Relaxed surfaces of Ta2N (P-31m)

Miller indices refer to the conventional cell with roughly a = 5.3 Å, c = 4.9 Å. A slab's termination, or an adsorbate's site, needn't be the most stable one. Unless it was free, the lattice is the bulk crystal's, which may come from another functional.

A (11-21) slab with N7 beyond the crystal's formula (36 N and 58 Ta atoms), relaxed in r2SCAN:
94
Lattice="7.2314 0 0 -2.8436 14.1805 0 0 0 28.8877" pbc="T T F"
N 6.942 0.31 8.615
N 2.173 12.07 8.762
N 2.029 4.394 8.897
N -1.031 12.704 9.523
N 3.593 1.032 9.621
N 2.215 8.124 9.624
Ta 3.966 12.619 9.578
Ta 1.453 0.734 9.687
Ta 3.441 3.131 9.72
N 5.552 3.294 9.724
Ta 2.06 10.271 9.726
N 4.185 10.432 9.702
Ta 0.088 8.012 9.839
Ta 5.761 1.212 9.921
Ta 0.456 3.592 9.962
Ta 2.239 6.019 9.998
Ta 0.97 13.072 9.953
Ta 4.288 8.343 10.121
Ta -0.996 10.655 10.059
N 5.798 7.093 10.877
N 7.215 0.022 11.05
Ta 3.473 1.157 11.942
Ta 5.354 3.511 11.895
Ta 0.006 5.865 11.874
Ta 3.942 10.578 11.928
Ta -1.368 13.002 11.949
Ta 2.032 8.235 11.954
N 0.271 3.75 12.077
N 2.175 6.089 12.127
N -1.126 10.858 12.113
N 0.764 13.18 12.089
Ta 4.362 6.272 12.221
Ta 0.462 1.624 12.307
Ta 2.426 3.958 12.296
Ta -0.938 8.694 12.346
Ta 1.017 11.05 12.327
Ta 2.911 13.411 12.295
N 3.892 2.758 13.288
N 2.465 9.833 13.291
Ta 0.049 3.912 14.239
Ta 1.968 6.261 14.243
Ta -1.373 11.015 14.25
Ta 0.564 13.364 14.245
Ta 5.36 1.55 14.281
Ta 3.929 8.612 14.254
N 4.124 6.482 14.395
N 2.712 13.574 14.426
N 0.263 1.773 14.493
N -1.167 8.862 14.462
Ta 2.419 1.995 14.644
Ta 4.339 4.343 14.649
Ta -0.973 6.705 14.607
Ta 0.98 9.072 14.643
Ta 2.917 11.421 14.638
Ta -2.385 13.824 14.633
N 0.496 5.497 15.599
N -0.921 12.603 15.597
Ta 2.482 13.741 16.541
Ta 1.962 4.297 16.592
Ta 3.926 6.631 16.581
Ta -1.367 9.025 16.593
Ta 0.527 11.386 16.56
Ta 0.025 1.983 16.667
N 2.213 2.166 16.761
N 4.116 4.505 16.81
N 0.78 9.256 16.799
N 2.67 11.578 16.775
Ta 2.356 0.02 16.934
Ta 0.914 7.098 16.946
Ta 2.912 9.433 16.938
Ta 4.382 2.39 17.014
Ta 6.265 4.744 16.993
Ta 4.833 11.858 16.96
N 4.404 8.233 17.838
N 5.822 1.162 18.011
Ta 2.54 11.78 18.829
Ta -2.744 14.092 18.767
Ta 2.149 2.236 18.889
Ta 3.931 4.663 18.926
Ta 0.574 9.364 18.935
Ta 4.299 0.243 19.049
Ta -1.373 7.043 18.967
N 6.067 4.961 19.164
Ta 0.947 5.125 19.168
Ta 2.934 7.521 19.201
N 4.59 12.003 19.185
Ta -0.516 12.165 19.162
N 2.172 0.131 19.264
N 0.795 7.223 19.267
Ta 4.81 9.817 19.31
N 2.575 9.731 19.364
N 2.359 3.861 19.991
N -0.629 10.365 20.125
N 4.677 7.946 20.273

A (11-21) slab with Ta2 beyond the crystal's formula (14 N and 30 Ta atoms), relaxed in r2SCAN:
44
Lattice="7.2314 0 0 1.4218 7.0902 0 0 0 24.5978" pbc="T T F"
N 6.947 1.746 7.45
N 3.078 6.468 7.45
Ta 4.867 1.89 7.619
Ta 2.81 4.4 7.619
Ta 8.131 6.663 7.633
Ta 7.19 3.875 7.848
Ta 5.213 6.287 7.848
Ta 1.801 1.476 7.895
N 3.313 2.714 8.772
Ta 6.813 1.611 9.787
Ta 4.82 3.949 9.767
Ta 2.92 6.363 9.787
N 6.969 3.781 9.943
N 5.078 6.089 9.943
Ta 3.816 1.148 10.159
Ta 1.876 3.516 10.159
Ta 7.2 5.9 10.186
N 0.019 0.015 11.148
Ta 1.487 1.218 12.116
Ta 6.753 3.557 12.098
Ta 4.815 5.922 12.098
N 3.624 0.977 12.299
N 1.671 3.361 12.299
Ta 5.773 0.781 12.5
Ta 3.808 3.12 12.482
Ta 1.901 5.507 12.5
N 5.276 4.323 13.45
Ta 3.419 0.822 14.438
Ta 1.478 3.19 14.438
Ta 6.748 5.529 14.412
N 5.558 0.557 14.655
N 1.639 5.34 14.655
Ta 0.475 0.389 14.831
Ta 5.713 2.727 14.811
Ta 3.797 5.065 14.811
N 1.982 1.624 15.826
Ta 3.494 2.863 16.703
Ta 5.337 0.464 16.75
Ta 1.504 5.141 16.75
Ta 7.659 2.448 16.979
Ta 5.817 4.766 16.965
Ta 3.907 7.028 16.979
N 5.579 2.592 17.148
N 3.639 4.961 17.148

A (11-21) slab with Ta8 beyond the crystal's formula (26 N and 60 Ta atoms), relaxed in r2SCAN:
86
Lattice="7.2314 0 0 -2.8436 14.1805 0 0 0 24.5978" pbc="T T F"
N 1.583 0.633 7.445
N 5.526 5.382 7.452
N 0.254 7.767 7.493
N 4.009 12.413 7.491
Ta 6.646 0.359 7.625
Ta 1.338 2.686 7.621
Ta 3.454 5.234 7.63
Ta 0.024 9.91 7.638
Ta 5.342 7.573 7.65
Ta 1.865 12.168 7.666
Ta 3.717 0.85 7.85
Ta 5.742 3.231 7.847
Ta -1.11 12.733 7.849
Ta 0.377 5.63 7.897
Ta 2.376 7.913 7.85
Ta 4.294 10.326 7.85
N 1.884 4.38 8.76
Ta 1.474 0.749 9.79
Ta 3.391 3.148 9.754
Ta 5.383 5.489 9.789
Ta 0.081 7.803 9.807
Ta 1.995 10.221 9.794
Ta 3.971 12.578 9.804
N 3.624 1.002 9.947
N 5.535 3.32 9.943
N 2.23 8.079 9.946
N 4.147 10.423 9.949
Ta -0.946 10.63 10.135
Ta 1.025 13.044 10.143
Ta 5.76 1.195 10.174
Ta 0.443 3.575 10.157
Ta 2.381 5.94 10.163
Ta 4.353 8.294 10.196
N -1.408 7.079 11.154
N -2.837 14.175 11.15
Ta 3.405 1.162 12.095
Ta 5.332 3.528 12.096
Ta 0.063 5.863 12.114
Ta 1.974 8.251 12.102
Ta 3.925 10.627 12.102
Ta -1.357 12.979 12.125
N 0.255 3.737 12.313
N 2.188 6.096 12.321
N -1.159 10.837 12.277
N 0.774 13.195 12.285
Ta 0.468 1.59 12.503
Ta 2.387 3.953 12.473
Ta 4.336 6.305 12.496
Ta -0.944 8.681 12.495
Ta 0.967 11.069 12.484
Ta 2.929 13.404 12.502
N 3.866 2.757 13.448
N 2.438 9.854 13.444
Ta 5.344 1.557 14.423
Ta 3.907 8.638 14.402
Ta -1.351 10.992 14.435
Ta 0.586 13.357 14.441
Ta 0.005 3.888 14.455
Ta 1.975 6.302 14.462
N 4.114 6.509 14.649
N 0.249 1.75 14.651
N -1.2 8.853 14.651
N 2.726 13.612 14.654
Ta 2.399 2.003 14.808
Ta 4.29 4.354 14.794
Ta -0.966 6.711 14.804
Ta 0.948 9.129 14.791
Ta 2.878 11.444 14.808
Ta -2.361 13.784 14.843
N -0.854 12.553 15.837
Ta 0.156 1.902 16.748
Ta 2.139 4.199 16.749
Ta 3.967 6.606 16.747
Ta -1.346 9.019 16.748
Ta 0.652 11.302 16.701
Ta 2.519 13.701 16.75
Ta -0.835 4.764 16.932
Ta 2.919 9.36 16.947
Ta 2.535 0.065 16.976
Ta 4.458 2.393 16.972
Ta 1.006 7.022 16.96
Ta 4.807 11.698 16.968
N 4.251 4.519 17.107
N 0.776 9.165 17.105
N 2.735 11.55 17.146
N 2.29 2.119 17.153

A (11-21) slab with Ta6 beyond the crystal's formula (12 N and 30 Ta atoms), relaxed in r2SCAN:
42
Lattice="7.2314 0 0 1.4218 7.0902 0 0 0 24.5978" pbc="T T F"
N 6.845 1.71 7.488
N 3.022 6.376 7.488
Ta 8.127 6.659 7.643
Ta 4.714 1.955 7.65
Ta 2.844 4.238 7.65
Ta 1.727 1.415 7.839
Ta 7.111 3.813 7.851
Ta 5.137 6.222 7.851
Ta 6.804 1.591 9.808
Ta 4.821 3.95 9.778
Ta 2.897 6.359 9.808
N 6.969 3.744 9.95
N 5.041 6.096 9.95
Ta 3.86 1.134 10.143
Ta 1.871 3.562 10.143
Ta 7.181 5.884 10.183
N 0.004 0.003 11.156
Ta 1.485 1.217 12.123
Ta 6.763 3.563 12.097
Ta 4.823 5.931 12.097
N 3.606 0.999 12.299
N 1.689 3.339 12.299
Ta 5.763 0.776 12.501
Ta 3.81 3.121 12.475
Ta 1.894 5.498 12.501
N 5.291 4.335 13.442
Ta 6.767 5.545 14.415
Ta 3.424 0.776 14.455
Ta 1.434 3.204 14.455
N 5.558 0.594 14.648
N 1.675 5.332 14.648
Ta 0.474 0.389 14.819
Ta 5.722 2.748 14.79
Ta 3.819 5.07 14.79
Ta 5.416 0.525 16.747
Ta 1.58 5.207 16.747
Ta 3.568 2.923 16.759
Ta 2.451 0.101 16.948
Ta 0.581 2.383 16.948
Ta 5.821 4.769 16.955
N 5.681 2.629 17.109
N 3.694 5.053 17.109

A (11-21) slab with Ta4 beyond the crystal's formula (28 N and 60 Ta atoms), relaxed in r2SCAN:
88
Lattice="7.2314 0 0 -2.8436 14.1805 0 0 0 26.5565" pbc="T T F"
N 4.333 14.163 7.645
N 0.229 3.79 8.443
N 2.193 6.175 8.471
N -1.264 10.822 8.482
Ta -1.487 12.957 8.498
N 0.686 13.202 8.451
Ta 5.379 3.688 8.627
Ta 0.047 5.99 8.631
Ta 1.943 8.308 8.606
Ta 3.262 1.083 8.672
Ta 0.415 1.614 8.738
Ta 3.8 10.549 8.701
Ta 2.851 13.452 8.747
Ta 4.309 6.323 8.836
Ta -0.992 8.728 8.838
Ta 0.84 11.134 8.832
Ta 2.308 4.039 8.871
N 3.818 2.805 9.751
Ta 5.327 1.551 10.721
Ta 0.088 3.9 10.765
Ta 2.014 6.22 10.787
Ta 3.939 8.633 10.784
Ta -1.302 10.989 10.785
Ta 0.586 13.311 10.779
N 0.232 1.741 10.902
N 4.163 6.492 10.927
N -1.139 8.836 10.934
N 2.714 13.593 10.916
Ta 2.356 2.003 11.125
Ta 4.301 4.353 11.147
Ta 1.006 9.056 11.113
Ta 2.968 11.471 11.143
Ta -2.378 13.787 11.101
Ta -0.943 6.711 11.18
N 0.523 5.491 12.132
N -0.897 12.586 12.122
Ta 0.024 1.932 13.079
Ta 1.992 4.274 13.091
Ta 3.91 6.665 13.086
Ta -1.362 9.047 13.088
Ta 0.586 11.397 13.114
Ta 2.508 13.759 13.098
N 2.183 2.145 13.284
N 4.118 4.509 13.305
N 0.785 9.249 13.251
N 2.719 11.613 13.273
Ta 4.317 2.361 13.443
Ta 2.395 0 13.458
Ta 6.265 4.712 13.468
Ta 0.992 7.093 13.471
Ta 2.911 9.485 13.466
Ta -2.353 11.827 13.478
N 5.799 1.173 14.434
N 4.379 8.267 14.425
Ta 1.934 2.288 15.414
Ta 3.896 4.702 15.444
Ta -1.386 7.048 15.377
Ta 0.601 9.405 15.409
Ta 2.546 11.755 15.432
Ta -2.795 14.152 15.455
N 2.188 0.166 15.64
N 6.042 4.923 15.622
N 0.739 7.267 15.629
N 4.671 12.017 15.654
Ta 4.316 0.448 15.777
Ta 6.204 2.77 15.771
Ta 0.964 5.126 15.772
Ta 2.888 7.539 15.769
Ta 4.815 9.859 15.791
Ta -0.425 12.208 15.835
N 1.085 10.953 16.805
Ta 4.062 2.625 17.725
Ta 5.894 5.031 17.718
Ta 0.594 7.435 17.721
Ta 2.595 9.72 17.686
Ta 2.051 0.307 17.809
Ta 4.488 12.145 17.819
Ta 1.103 3.21 17.855
Ta 4.855 7.768 17.926
Ta -0.477 10.07 17.93
Ta 1.64 12.676 17.885
Ta 2.959 5.451 17.95
N 4.216 0.556 18.106
Ta 6.389 0.802 18.058
N 6.167 2.937 18.074
N 2.71 7.583 18.085
N 4.673 9.969 18.114
N -2.274 13.776 18.912

A (11-21) slab (30 N and 60 Ta atoms), relaxed in r2SCAN:
90
Lattice="7.2314 0 0 -2.8436 14.1805 0 0 0 26.5565" pbc="T T F"
N 7.219 0.009 7.639
N 2.176 6.131 8.43
N -1.17 10.833 8.426
N 0.75 13.198 8.441
N 0.224 3.769 8.451
Ta -1.439 13.013 8.48
Ta 5.366 3.656 8.621
Ta 0.004 5.945 8.615
Ta 1.913 8.199 8.598
Ta 3.981 10.685 8.635
Ta 3.3 1.089 8.666
Ta 0.436 1.617 8.745
Ta 2.905 13.414 8.745
Ta 4.303 6.312 8.832
Ta -0.932 8.707 8.837
Ta 2.308 4.031 8.877
Ta 0.905 11.114 8.87
N 3.818 2.802 9.766
N 2.408 9.875 9.77
Ta 5.332 1.547 10.734
Ta 0.097 3.891 10.774
Ta 2.011 6.24 10.768
Ta 3.919 8.65 10.755
Ta -1.303 10.982 10.762
Ta 0.602 13.294 10.769
N 0.239 1.733 10.913
N 4.17 6.507 10.925
N -1.162 8.808 10.927
N 2.745 13.596 10.914
Ta 2.368 2.01 11.137
Ta 4.32 4.357 11.146
Ta 0.976 9.079 11.145
Ta 2.902 11.455 11.137
Ta -2.361 13.786 11.097
Ta -0.938 6.693 11.169
N 0.531 5.488 12.129
N -0.886 12.579 12.114
Ta 0.026 1.934 13.093
Ta 1.994 4.283 13.1
Ta 3.909 6.673 13.078
Ta -1.38 9.046 13.079
Ta 0.585 11.38 13.097
Ta 2.491 13.765 13.098
N 2.176 2.136 13.281
N 4.135 4.527 13.281
N 0.767 9.232 13.276
N 2.727 11.622 13.275
Ta 4.318 2.379 13.459
Ta 6.282 4.713 13.477
Ta 0.994 7.086 13.479
Ta 2.908 9.475 13.457
Ta -2.355 11.825 13.464
Ta -0.432 14.174 13.459
N 5.788 1.18 14.442
N 4.371 8.271 14.427
Ta 2.001 2.304 15.42
Ta 3.926 4.68 15.411
Ta -1.391 7.066 15.388
Ta 0.583 9.402 15.41
Ta 2.535 11.749 15.419
Ta -2.812 14.154 15.46
N 2.158 0.163 15.643
N 6.065 4.951 15.629
N 0.732 7.252 15.631
N 4.664 12.025 15.644
Ta 4.3 0.465 15.787
Ta 6.206 2.777 15.794
Ta 0.983 5.109 15.801
Ta 2.891 7.519 15.789
Ta 4.805 9.867 15.782
Ta -0.43 12.212 15.823
N 2.495 3.884 16.786
N 1.084 10.957 16.79
Ta 3.998 2.645 17.686
Ta 5.835 5.051 17.72
Ta 0.6 7.447 17.724
Ta 2.594 9.728 17.68
Ta 1.997 0.345 17.811
Ta 4.466 12.142 17.811
Ta 0.922 3.074 17.921
Ta 4.899 7.814 17.942
Ta -0.464 10.103 17.935
Ta 1.602 12.669 17.891
Ta 2.99 5.56 17.958
N 4.152 0.561 18.115
Ta 6.341 0.746 18.077
N 6.072 2.926 18.13
N 2.727 7.628 18.126
N 4.679 9.99 18.105
N -2.316 13.749 18.918

A (11-21) slab with N beyond the crystal's formula (16 N and 30 Ta atoms), relaxed in r2SCAN:
46
Lattice="7.2314 0 0 1.4218 7.0902 0 0 0 26.5565" pbc="T T F"
N 8.646 7.084 7.64
N 3.603 0.981 8.445
N 1.67 3.34 8.445
Ta 1.418 1.162 8.483
Ta 5.751 0.764 8.749
Ta 6.811 3.46 8.667
Ta 1.88 5.488 8.749
Ta 4.731 5.998 8.667
Ta 3.745 3.069 8.871
N 5.241 4.295 9.789
Ta 6.76 5.539 10.748
Ta 3.444 0.88 10.77
Ta 1.54 3.204 10.77
N 5.588 0.583 10.917
N 1.67 5.364 10.917
Ta 0.484 0.396 11.097
Ta 5.73 2.724 11.146
Ta 3.798 5.083 11.146
N 1.954 1.601 12.116
Ta 5.333 0.413 13.097
Ta 3.421 2.803 13.1
Ta 1.454 5.148 13.097
N 5.567 2.556 13.278
N 3.601 4.956 13.278
Ta 2.413 0.009 13.459
Ta 0.483 2.364 13.459
Ta 5.747 4.709 13.457
N 7.214 5.911 14.44
Ta 5.37 2.429 15.411
Ta 3.438 4.788 15.411
Ta 0.031 0.025 15.46
N 7.498 2.148 15.64
N 3.58 6.929 15.64
Ta 2.408 1.973 15.808
Ta 7.628 4.308 15.787
Ta 5.724 6.632 15.787
N 3.927 3.217 16.768
Ta 5.423 4.443 17.685
Ta 7.288 2.024 17.807
Ta 3.417 6.748 17.807
Ta 4.437 1.514 17.89
Ta 2.357 4.052 17.89
N 7.498 4.172 18.111
Ta 7.749 6.35 18.073
N 5.565 6.531 18.111
N 0.522 0.428 18.916

A (11-21) slab with N4 beyond the crystal's formula (34 N and 60 Ta atoms), relaxed in r2SCAN:
94
Lattice="7.2314 0 0 -2.8436 14.1805 0 0 0 28.8877" pbc="T T F"
N 7.139 0.082 8.632
N 1.949 4.33 8.808
N 0.479 11.458 8.821
N 3.601 0.982 9.613
Ta 3.375 3.13 9.638
N 5.553 3.335 9.595
N 2.189 8.099 9.604
Ta 1.951 10.282 9.638
N 4.11 10.473 9.619
Ta 1.432 0.788 9.705
Ta 3.883 12.625 9.712
Ta 0.108 7.978 9.846
Ta 5.729 1.228 9.918
Ta 0.494 3.584 9.933
Ta 5.248 5.405 9.851
Ta 2.407 5.93 9.912
Ta -0.975 10.655 9.929
Ta 4.263 8.356 10.033
Ta 0.963 13.018 9.955
N 5.76 7.13 10.95
N 7.179 0.044 11.084
Ta 3.48 1.136 11.921
Ta 5.396 3.44 11.922
Ta 0.049 5.884 11.914
Ta 2.062 8.223 11.928
Ta 3.952 10.558 11.926
Ta -1.37 12.974 11.919
N 0.301 3.749 12.094
N 2.188 6.065 12.082
N -1.133 10.841 12.083
N 0.771 13.158 12.098
Ta 0.453 1.61 12.322
Ta 2.431 3.941 12.268
Ta 4.314 6.344 12.312
Ta -0.997 8.702 12.314
Ta 1 11.025 12.264
Ta 2.895 13.432 12.326
N 3.894 2.733 13.27
N 2.469 9.83 13.276
Ta 5.361 1.54 14.259
Ta 0.042 3.926 14.269
Ta 1.961 6.278 14.26
Ta 3.934 8.623 14.252
Ta -1.385 11.019 14.26
Ta 0.549 13.377 14.268
N 0.277 1.787 14.443
N 4.111 6.468 14.444
N -1.147 8.874 14.444
N 2.691 13.562 14.444
Ta 2.427 1.977 14.628
Ta 4.346 4.329 14.619
Ta -0.973 6.715 14.629
Ta 0.995 9.059 14.619
Ta 2.929 11.417 14.628
Ta -2.39 13.813 14.636
N 0.493 5.522 15.618
N -0.925 12.606 15.612
Ta 0.074 1.911 16.576
Ta 1.957 4.314 16.62
Ta 3.935 6.645 16.565
Ta -1.351 9.003 16.562
Ta 0.544 11.411 16.624
Ta 2.541 13.733 16.574
N 2.2 2.19 16.806
N 4.087 4.506 16.794
N 0.773 9.278 16.789
N 2.678 11.595 16.805
Ta 2.326 0.032 16.96
Ta 4.339 2.371 16.974
Ta 6.223 4.816 16.966
Ta 0.908 7.119 16.967
Ta 2.915 9.462 16.969
Ta 4.823 11.878 16.962
N 4.44 8.211 17.804
N 5.859 1.125 17.938
Ta 0.581 9.418 18.932
Ta -2.719 14.08 18.855
Ta 4.28 0.277 19.042
Ta 1.981 2.325 18.975
Ta 6.371 2.85 19.037
Ta 3.894 4.671 18.955
Ta -1.341 7.027 18.97
Ta 2.519 11.781 18.958
Ta 1.012 5.126 19.249
Ta 2.956 7.467 19.183
Ta 4.893 9.811 19.176
Ta -0.407 12.154 19.25
N 2.199 0.156 19.283
N 6.066 4.92 19.293
N 0.787 7.273 19.275
N 4.666 11.963 19.269
N 2.439 3.925 20.079
N 1.065 10.978 20.067
N 4.48 8.173 20.256

A (11-21) slab with N5 beyond the crystal's formula (34 N and 58 Ta atoms), relaxed in r2SCAN:
92
Lattice="7.2314 0 0 -2.8436 14.1805 0 0 0 28.8877" pbc="T T F"
N 2.799 13.837 8.687
N 0.49 11.473 8.827
N 1.893 4.159 8.881
N 5.502 3.347 9.631
N 2.179 8.064 9.629
Ta 3.395 3.12 9.747
Ta 1.92 10.262 9.695
N 4.101 10.444 9.653
N 3.629 1.061 9.837
Ta 5.223 5.447 9.827
Ta 0.102 7.959 9.836
Ta 3.832 12.566 9.757
Ta 5.746 1.197 9.924
Ta 2.393 5.884 9.93
Ta -0.963 10.675 9.935
Ta 1.056 13.091 9.856
Ta 0.34 3.698 10
Ta 4.247 8.359 10.06
N -0.005 0.024 10.92
N 5.748 7.132 10.96
Ta 3.384 1.146 11.913
Ta 0.046 5.903 11.913
Ta -1.388 12.99 11.914
Ta 5.355 3.495 11.97
Ta 2.041 8.225 11.951
Ta 3.943 10.538 11.964
N 0.742 13.174 12.023
N 0.26 3.758 12.125
N 2.196 6.065 12.074
N -1.148 10.842 12.088
Ta 0.486 1.588 12.2
Ta 2.401 3.929 12.313
Ta 4.312 6.329 12.328
Ta -0.989 8.702 12.33
Ta 0.976 11.039 12.284
Ta 2.885 13.406 12.292
N 3.87 2.732 13.301
N 2.452 9.829 13.302
Ta 5.363 1.547 14.247
Ta 0.058 3.917 14.241
Ta 1.979 6.27 14.249
Ta 0.571 13.368 14.244
Ta 3.921 8.615 14.305
Ta -1.379 11.008 14.257
N 0.266 1.768 14.373
N 2.706 13.574 14.429
N 4.122 6.487 14.514
N -1.162 8.861 14.459
Ta 2.409 1.985 14.639
Ta 4.33 4.338 14.647
Ta -0.976 6.708 14.641
Ta 0.973 9.067 14.644
Ta 2.923 11.427 14.631
Ta -2.377 13.821 14.582
N 0.517 5.524 15.586
N -0.908 12.607 15.585
Ta 0.075 1.926 16.56
Ta 1.986 4.326 16.575
Ta -1.341 9.03 16.595
Ta 0.568 11.397 16.604
Ta 2.533 13.734 16.558
Ta 3.902 6.667 16.688
N 2.192 2.19 16.814
N 4.127 4.498 16.763
N 2.692 11.593 16.8
Ta 2.346 0.03 16.937
Ta 6.264 4.761 16.918
N 0.802 9.262 16.865
Ta 4.832 11.898 16.924
Ta 4.342 2.352 16.974
Ta 1.004 7.109 16.975
Ta 2.932 9.446 16.973
N 5.871 1.124 17.928
N 4.393 8.231 17.968
Ta -2.703 14.077 18.828
Ta 4.048 4.558 18.888
Ta 1.994 2.371 18.957
Ta -1.358 7.058 18.964
Ta 0.488 9.345 19.032
Ta 2.507 11.761 18.953
Ta 4.285 0.296 19.052
Ta 6.396 2.809 19.061
Ta 0.993 5.136 19.14
N 0.759 7.195 19.051
Ta 4.943 9.869 19.131
N 4.674 11.992 19.235
Ta -0.376 12.174 19.193
N 2.208 0.192 19.259
N 6.117 4.908 19.256
N 2.495 4.096 20.007
N 1.054 10.963 20.06
N -1.255 8.599 20.201

A (11-21) slab with N3 beyond the crystal's formula (32 N and 58 Ta atoms), relaxed in r2SCAN:
90
Lattice="7.2314 0 0 -2.8436 14.1805 0 0 0 26.5565" pbc="T T F"
N -1.42 7.114 7.641
N 0.127 0.076 7.709
N 0.264 3.779 8.453
Ta -0.002 5.938 8.488
N 2.182 6.115 8.462
N -1.155 10.869 8.471
Ta -1.331 13.008 8.545
N 0.799 13.109 8.561
Ta 5.367 3.66 8.713
Ta 1.888 8.176 8.694
Ta 3.984 10.752 8.698
Ta 0.305 1.67 8.836
Ta 4.341 6.355 8.75
Ta -0.961 8.709 8.765
Ta 2.917 13.376 8.77
Ta 2.316 4.054 8.934
Ta 0.938 11.065 8.89
N 3.822 2.765 9.704
N 2.425 9.875 9.812
Ta 5.29 1.535 10.709
Ta 0.583 13.358 10.744
Ta 0.102 3.888 10.777
Ta 2.034 6.2 10.776
Ta 3.927 8.644 10.762
Ta -1.286 10.989 10.798
N 4.17 6.514 10.931
N -1.169 8.831 10.93
N 2.731 13.598 10.889
N 0.232 1.739 10.964
Ta 2.421 1.937 11.043
Ta 4.347 4.386 11.145
Ta -0.929 6.707 11.1
Ta -2.357 13.793 11.123
Ta 0.959 9.096 11.167
Ta 2.883 11.463 11.168
N 0.537 5.49 12.11
N -0.882 12.596 12.134
Ta 0.037 1.929 13.077
Ta 2 4.271 13.076
Ta 3.909 6.679 13.103
Ta -1.391 9.03 13.106
Ta 0.578 11.391 13.14
Ta 2.504 13.757 13.075
N 2.19 2.14 13.198
N 4.144 4.53 13.262
N 0.758 9.229 13.295
Ta 4.325 2.368 13.416
N 2.712 11.619 13.359
Ta 2.399 0.001 13.482
Ta -0.938 4.729 13.451
Ta 0.994 7.08 13.453
Ta 2.902 9.488 13.48
Ta -2.366 11.83 13.479
N 5.785 1.162 14.423
N 4.365 8.269 14.447
Ta 2.02 2.296 15.388
Ta 3.943 4.663 15.39
Ta 0.555 9.373 15.411
Ta -2.816 14.147 15.434
Ta -1.4 7.052 15.456
Ta 2.481 11.822 15.514
N 6.071 4.928 15.626
N 0.733 7.244 15.625
N 4.671 12.019 15.593
N 2.172 0.161 15.667
Ta 4.32 0.401 15.813
Ta 6.188 2.77 15.758
Ta 0.975 5.114 15.794
Ta 2.868 7.559 15.781
Ta 4.8 9.871 15.779
Ta -0.388 12.224 15.847
N 2.477 3.884 16.744
N 1.08 10.994 16.853
Ta 2.586 9.705 17.623
Ta 3.964 2.694 17.667
Ta 4.598 12.089 17.72
Ta 1.986 0.383 17.786
Ta 5.864 5.05 17.791
Ta 0.561 7.404 17.806
Ta -0.465 10.099 17.843
Ta 0.919 3.007 17.859
Ta 3.014 5.583 17.862
N 4.103 0.65 17.996
Ta 6.234 0.751 18.011
N 6.058 2.89 18.085
N 2.721 7.644 18.094
Ta 4.905 7.821 18.069
N 4.639 9.979 18.104
N -2.456 13.683 18.847
N -0.909 6.644 18.915

A (11-21) slab with N3 beyond the crystal's formula (18 N and 30 Ta atoms), relaxed in r2SCAN:
48
Lattice="7.2314 0 0 1.4218 7.0902 0 0 0 28.8877" pbc="T T F"
N 8.557 7.01 8.641
N 3.344 2.739 8.831
N 6.971 3.727 9.61
Ta 4.82 3.949 9.64
N 5.025 6.101 9.61
Ta 6.742 1.569 9.711
Ta 2.864 6.301 9.711
Ta 7.165 5.871 9.9
Ta 3.831 1.176 9.954
Ta 1.907 3.525 9.954
N 8.603 7.049 11.087
Ta 1.481 1.214 11.912
Ta 6.806 3.637 11.912
Ta 4.904 5.958 11.912
N 3.621 1.023 12.093
N 1.715 3.349 12.093
Ta 5.743 0.753 12.323
Ta 3.854 3.157 12.28
Ta 1.867 5.482 12.324
N 5.317 4.356 13.268
Ta 6.782 5.557 14.243
Ta 3.386 0.808 14.261
Ta 1.458 3.161 14.261
N 5.531 0.625 14.444
N 1.7 5.3 14.444
Ta 0.45 0.368 14.645
Ta 5.774 2.764 14.627
Ta 3.845 5.117 14.627
N 1.915 1.569 15.62
Ta 5.364 0.443 16.564
Ta 3.378 2.768 16.608
Ta 1.489 5.172 16.564
N 5.516 2.577 16.795
N 3.611 4.902 16.795
Ta 7.657 2.288 16.976
Ta 5.75 4.712 16.975
Ta 3.749 7.058 16.975
N 7.281 5.966 17.801
Ta 5.324 2.401 18.933
Ta 3.4 4.749 18.933
Ta 0.066 0.055 18.988
Ta 2.411 1.976 19.248
Ta 7.72 4.356 19.176
Ta 5.789 6.715 19.176
N 7.492 2.198 19.278
N 3.628 6.914 19.278
N 3.888 3.186 20.057
N 7.328 6.005 20.247

A (11-21) slab with N2 beyond the crystal's formula (16 N and 28 Ta atoms), relaxed in r2SCAN:
44
Lattice="7.2314 0 0 1.4218 7.0902 0 0 0 26.5565" pbc="T T F"
N 7.155 0.128 7.714
N 3.536 1.014 8.473
Ta 1.426 1.259 8.554
N 1.759 3.362 8.584
Ta 4.661 5.998 8.738
Ta 5.627 0.622 8.838
Ta 1.894 5.497 8.774
Ta 3.775 3.084 8.934
N 5.282 4.314 9.729
Ta 6.754 5.495 10.731
Ta 3.431 0.881 10.804
Ta 1.479 3.199 10.757
N 1.655 5.347 10.902
N 5.555 0.573 10.971
Ta 0.463 0.403 11.125
Ta 5.809 2.753 11.063
Ta 3.771 5.112 11.173
N 1.934 1.61 12.13
Ta 5.355 0.418 13.084
Ta 3.424 2.796 13.129
Ta 1.469 5.156 13.086
N 5.56 2.578 13.211
N 3.608 4.934 13.345
Ta 5.744 4.716 13.427
Ta 2.391 0.004 13.472
Ta 7.699 2.356 13.47
N 7.234 5.902 14.426
Ta 0.051 0.018 15.431
Ta 5.397 2.4 15.383
Ta 3.359 4.759 15.493
N 3.613 6.939 15.585
N 7.513 2.165 15.655
Ta 2.414 2.017 15.825
Ta 7.689 4.313 15.8
Ta 5.737 6.631 15.752
N 3.886 3.198 16.828
Ta 5.393 4.428 17.623
Ta 3.541 6.89 17.719
Ta 4.507 1.514 17.818
Ta 7.273 2.015 17.783
N 7.409 4.15 17.973
Ta 7.742 6.253 18.002
N 5.632 6.498 18.084
N 0.591 0.294 18.843
